Relaxed structures: P63/mmc CrSb(10-10) on F-43m GaP(100)

4 cells of CrSb(10-10) on 6 of GaP(100), with [0001] along [001]; the film is strained by −1.2% and −2.1% in the plane and +1.8% along its normal. The learned potential PET-MAD placed the film on the substrate, for up to three pairs of terminations. DFT then relaxed up to 6 Å on each side of the interface, with the rest of the substrate held and the rest of the film rigid, and the same atoms of each slab alone.

The interface (32 Cr, 42 Ga, 42 P and 32 Sb atoms), relaxed in r2SCAN+rVV10:
148
Lattice="3.8427 3.8427 0 -11.5282 11.5282 0 0 0 48" pbc="T T F"
P -1.919 3.831 7.342
P -5.761 7.674 7.342
P -9.604 11.517 7.342
Ga -3.376 3.841 9.034
Ga -0.467 3.842 9.039
Ga -7.219 7.684 9.034
Ga -4.31 7.685 9.039
Ga -11.062 11.527 9.034
Ga -8.153 11.527 9.039
P 0.002 1.92 10.316
P -3.841 5.763 10.316
P 0 5.765 10.316
P -7.683 9.605 10.316
P -3.843 9.608 10.316
P -7.686 13.45 10.316
Ga 1.923 1.947 11.697
Ga 1.922 5.737 11.695
Ga -1.92 5.79 11.697
Ga -5.763 9.632 11.697
Ga -1.92 9.58 11.695
Ga -5.763 13.422 11.695
P -1.922 3.842 13.039
P -5.765 7.684 13.039
P -9.608 11.527 13.039
P 1.921 3.842 13.066
P -1.922 7.685 13.066
P -5.765 11.527 13.066
Ga 0 0 14.405
Ga -3.843 3.843 14.405
Ga 0 3.843 14.405
Ga -7.685 7.685 14.405
Ga -3.843 7.685 14.405
Ga -7.685 11.528 14.405
P 0 1.921 15.764
P -3.843 5.764 15.764
P 0 5.764 15.764
P -7.685 9.607 15.764
P -3.843 9.607 15.764
P -7.685 13.45 15.764
Ga -1.921 1.921 17.122
Ga 1.921 1.921 17.122
Ga -5.764 5.764 17.122
Ga -1.921 5.764 17.122
Ga -9.607 9.607 17.122
Ga -5.764 9.607 17.122
P -1.921 3.843 18.481
P 1.921 3.843 18.481
P -5.764 7.685 18.481
P -1.921 7.685 18.481
P -9.607 11.528 18.481
P -5.764 11.528 18.481
Ga 0 0 19.84
Ga -3.843 3.843 19.84
Ga 0 3.843 19.84
Ga -7.685 7.685 19.84
Ga -3.843 7.685 19.84
Ga -7.685 11.528 19.84
P 0 1.921 21.125
P -7.69 13.458 21.148
P -3.892 5.778 21.233
P -0.013 5.763 21.161
P -7.627 9.59 21.227
P -3.839 9.601 21.289
Ga 1.933 5.736 22.448
Ga 1.9 1.975 22.453
Ga -1.929 5.882 22.529
Ga -5.762 13.437 22.465
Ga -5.745 9.56 22.729
Ga -1.925 9.54 22.752
P -1.842 3.832 23.707
P -9.676 11.572 23.724
P 1.919 3.852 23.845
P -5.912 11.63 23.932
P -2.013 7.599 24.112
P -5.8 7.63 24.234
Ga -3.724 3.78 25.009
Ga 0.028 0.079 25.131
Ga -0.037 3.804 25.136
Ga -7.913 11.761 25.193
Ga -7.866 7.998 25.297
P 0.033 1.932 26.485
Ga -4.948 7.1 26.507
P -8.184 9.976 26.592
P -3.329 5.3 26.666
Sb 0.483 5.385 27.209
Sb -8.027 13.739 27.177
Sb -2.399 8.263 27.4
Sb -5.087 10.814 27.507
Cr -0.946 0.953 28.414
Cr 1.091 2.796 28.422
Cr -3.82 3.864 28.54
Cr -1.88 5.762 28.506
Cr -7.54 11.325 28.472
Cr -5.669 13.324 28.507
Cr -6.576 6.675 28.744
Cr -4.717 8.515 28.736
Sb -1.356 3.349 29.728
Sb -10.001 11.913 29.712
Sb -4.206 6.161 29.919
Sb -7.134 9.042 29.875
Sb 2.004 3.783 30.861
Sb -0.887 6.657 30.931
Sb -6.659 12.408 30.912
Sb -3.763 9.535 31.059
Cr -2.315 2.334 32.158
Cr -0.39 4.255 32.166
Cr -6.174 10.037 32.236
Cr -10.976 10.981 32.156
Cr -4.272 11.942 32.235
Cr -9.059 12.903 32.153
Cr -3.257 7.138 32.26
Cr -1.361 9.038 32.251
Sb 0.077 1.854 33.405
Sb -2.805 4.736 33.405
Sb -5.687 7.618 33.405
Sb -8.569 10.5 33.405
Sb 0.558 5.216 34.628
Sb -2.324 8.098 34.628
Sb -5.206 10.98 34.628
Sb -8.088 13.862 34.628
Cr -0.883 0.893 35.85
Cr 1.038 2.814 35.85
Cr -3.765 3.775 35.85
Cr -1.844 5.696 35.85
Cr -6.648 6.657 35.85
Cr -4.726 8.578 35.85
Cr -9.53 9.539 35.85
Cr -7.608 11.46 35.85
Sb -1.364 3.295 37.073
Sb -4.246 6.177 37.073
Sb -7.128 9.059 37.073
Sb -10.01 11.941 37.073
Sb 1.999 3.775 38.296
Sb -0.883 6.657 38.296
Sb -3.765 9.539 38.296
Sb -6.647 12.421 38.296
Cr -2.324 2.334 39.518
Cr -0.403 4.255 39.518
Cr -5.206 5.216 39.518
Cr -3.285 7.137 39.518
Cr -8.089 8.098 39.518
Cr -6.167 10.019 39.518
Cr -10.971 10.98 39.518
Cr -9.049 12.901 39.518
Sb 0.077 1.854 40.741
Sb -2.805 4.736 40.741
Sb -5.687 7.618 40.741
Sb -8.569 10.5 40.741

The strained slab of P63/mmc CrSb(10-10) alone (32 Cr and 32 Sb atoms), relaxed in r2SCAN+rVV10:
64
Lattice="3.8427 3.8427 0 -11.5282 11.5282 0 0 0 26.88" pbc="T T F"
Sb 0.531 5.184 6.809
Sb -2.351 8.066 6.809
Sb -5.233 10.949 6.809
Sb -8.115 13.831 6.809
Cr 1.025 2.796 8.015
Cr 2.92 4.691 8.015
Cr -1.857 5.678 8.015
Cr 0.038 7.573 8.015
Cr -4.739 8.56 8.015
Cr -2.844 10.455 8.015
Cr -7.622 11.442 8.015
Cr -5.727 13.337 8.015
Sb -1.39 3.263 9.195
Sb -4.272 6.145 9.195
Sb -7.154 9.027 9.195
Sb -10.036 11.909 9.195
Sb 1.972 3.743 10.422
Sb -0.91 6.625 10.422
Sb -3.792 9.507 10.422
Sb -6.674 12.389 10.422
Cr -0.429 4.224 11.636
Cr 1.491 6.145 11.636
Cr -3.311 7.106 11.636
Cr -1.391 9.027 11.636
Cr -6.193 9.988 11.636
Cr -4.273 11.909 11.636
Cr -9.075 12.87 11.636
Cr -7.155 14.791 11.636
Sb 0.051 1.822 12.829
Sb -2.831 4.704 12.829
Sb -5.713 7.586 12.829
Sb -8.595 10.468 12.829
Sb 0.531 5.184 14.051
Sb -2.351 8.066 14.051
Sb -5.233 10.948 14.051
Sb -8.115 13.83 14.051
Cr 1.011 2.783 15.274
Cr 2.933 4.704 15.274
Cr -1.871 5.665 15.274
Cr 0.051 7.586 15.274
Cr -4.753 8.547 15.274
Cr -2.831 10.468 15.274
Cr -7.635 11.429 15.274
Cr -5.713 13.35 15.274
Sb -1.39 3.263 16.497
Sb -4.272 6.145 16.497
Sb -7.154 9.027 16.497
Sb -10.037 11.909 16.497
Sb 1.972 3.743 17.719
Sb -0.91 6.625 17.719
Sb -3.792 9.507 17.719
Sb -6.674 12.389 17.719
Cr -0.43 4.224 18.942
Cr 1.492 6.145 18.942
Cr -3.312 7.106 18.942
Cr -1.39 9.027 18.942
Cr -6.194 9.988 18.942
Cr -4.272 11.909 18.942
Cr -9.076 12.87 18.942
Cr -7.154 14.791 18.942
Sb 0.051 1.822 20.165
Sb -2.831 4.704 20.165
Sb -5.713 7.586 20.165
Sb -8.595 10.468 20.165

The interface (32 Cr, 42 Ga, 42 P and 32 Sb atoms), relaxed in r2SCAN+rVV10:
148
Lattice="3.8427 3.8427 0 -11.5282 11.5282 0 0 0 46.08" pbc="T T F"
Ga 1.922 1.923 6.954
Ga -1.921 5.766 6.954
Ga -5.764 9.608 6.954
P -1.916 3.591 7.084
P 1.925 4.096 7.084
P -5.759 7.434 7.084
P -1.918 7.939 7.084
P -9.601 11.277 7.084
P -5.761 11.782 7.084
Ga -3.838 3.842 8.531
Ga 0.003 3.841 8.532
Ga -7.681 7.685 8.531
Ga -3.84 7.684 8.532
Ga -11.523 11.527 8.531
Ga -7.683 11.527 8.532
P 0.007 1.92 9.916
P -3.836 5.762 9.916
P -0.002 5.763 9.915
P -7.679 9.605 9.916
P -3.845 9.605 9.915
P -7.687 13.448 9.915
Ga -1.92 1.922 11.263
Ga -5.763 5.765 11.263
Ga -1.917 5.763 11.271
Ga -9.605 9.607 11.263
Ga -5.759 9.606 11.271
Ga -9.602 13.449 11.271
P -1.921 3.843 12.624
P 1.921 3.843 12.624
P -5.764 7.685 12.624
P -1.921 7.685 12.624
P -9.607 11.528 12.624
P -5.764 11.528 12.624
Ga 0 0 13.983
Ga -3.843 3.843 13.983
Ga 0 3.843 13.983
Ga -7.685 7.685 13.983
Ga -3.843 7.685 13.983
Ga -7.685 11.528 13.983
P 0 1.921 15.341
P -3.843 5.764 15.341
P 0 5.764 15.341
P -7.685 9.607 15.341
P -3.843 9.607 15.341
P -7.685 13.45 15.341
Ga -1.921 1.921 16.7
Ga 1.921 1.921 16.7
Ga -5.764 5.764 16.7
Ga -1.921 5.764 16.7
Ga -9.607 9.607 16.7
Ga -5.764 9.607 16.7
P -1.921 3.843 18.058
P 1.921 3.843 18.058
P -5.764 7.685 18.058
P -1.921 7.685 18.058
P -9.607 11.528 18.058
P -5.764 11.528 18.058
Ga -0.001 0.003 19.405
Ga 0 3.842 19.369
Ga -3.845 7.719 19.433
Ga 0.001 7.682 19.405
Ga -7.683 11.495 19.433
Ga -7.685 7.686 19.478
P -0.006 1.956 20.725
P 0.005 5.728 20.725
P -3.831 5.77 20.732
P -7.698 13.443 20.733
P -7.676 9.613 20.888
P -3.849 9.602 20.887
Ga -1.921 1.921 22.071
Ga 1.912 1.913 22.073
Ga -1.914 5.771 22.072
Ga -5.684 5.712 22.166
Ga -5.842 13.502 22.163
Ga -5.762 9.605 22.33
P -1.936 3.817 23.445
P 1.931 3.868 23.444
P -1.603 7.595 23.454
P -9.93 11.615 23.453
P -5.552 7.578 23.644
P -5.983 11.636 23.638
Ga -0.003 3.841 24.693
Ga -3.486 7.258 24.761
Ga -8.049 11.967 24.756
Sb -3.416 3.422 25.533
Sb 3.403 4.244 25.538
Sb -9.021 9.072 25.794
Sb -2.52 10.116 25.792
Cr -0.938 2.827 26.878
Cr 0.929 4.839 26.88
Cr -3.912 5.786 26.892
Cr -1.985 7.656 26.937
Cr -9.552 11.536 26.929
Cr -7.626 13.41 26.895
Cr -6.701 8.64 27.067
Cr -4.837 10.553 27.071
Sb 1.495 2.44 28.118
Sb -1.506 5.223 28.12
Sb -4.337 8.14 28.239
Sb -7.203 11.053 28.238
Sb 1.917 5.754 29.292
Sb -0.97 8.627 29.32
Sb -6.725 14.409 29.319
Sb -3.847 11.518 29.456
Cr 0.476 1.438 30.553
Cr 2.402 3.358 30.564
Cr -2.411 4.305 30.565
Cr -0.486 6.226 30.553
Cr -5.28 7.179 30.613
Cr -3.353 9.11 30.615
Cr -8.185 10.083 30.615
Cr -6.258 12.013 30.612
Sb -0.005 3.832 31.791
Sb -2.887 6.714 31.791
Sb -5.769 9.596 31.791
Sb -8.651 12.478 31.791
Sb 3.357 4.312 33.014
Sb 0.475 7.194 33.014
Sb -2.407 10.076 33.014
Sb -5.289 12.958 33.014
Cr -0.966 2.871 34.237
Cr 0.956 4.793 34.237
Cr -3.848 5.753 34.237
Cr -1.926 7.675 34.237
Cr -6.73 8.635 34.237
Cr -4.808 10.557 34.237
Cr -9.612 11.517 34.237
Cr -7.69 13.439 34.237
Sb 1.436 2.391 35.459
Sb -1.446 5.273 35.459
Sb -4.328 8.155 35.459
Sb -7.21 11.037 35.459
Sb 1.916 5.753 36.682
Sb -0.966 8.635 36.682
Sb -3.848 11.517 36.682
Sb -6.73 14.399 36.682
Cr 0.475 1.43 37.905
Cr 2.397 3.352 37.905
Cr -2.407 4.312 37.905
Cr -0.485 6.234 37.905
Cr -5.289 7.194 37.905
Cr -3.367 9.116 37.905
Cr -8.171 10.076 37.905
Cr -6.249 11.998 37.905
Sb -0.005 3.832 39.127
Sb -2.887 6.714 39.127
Sb -5.769 9.596 39.127
Sb -8.651 12.478 39.127
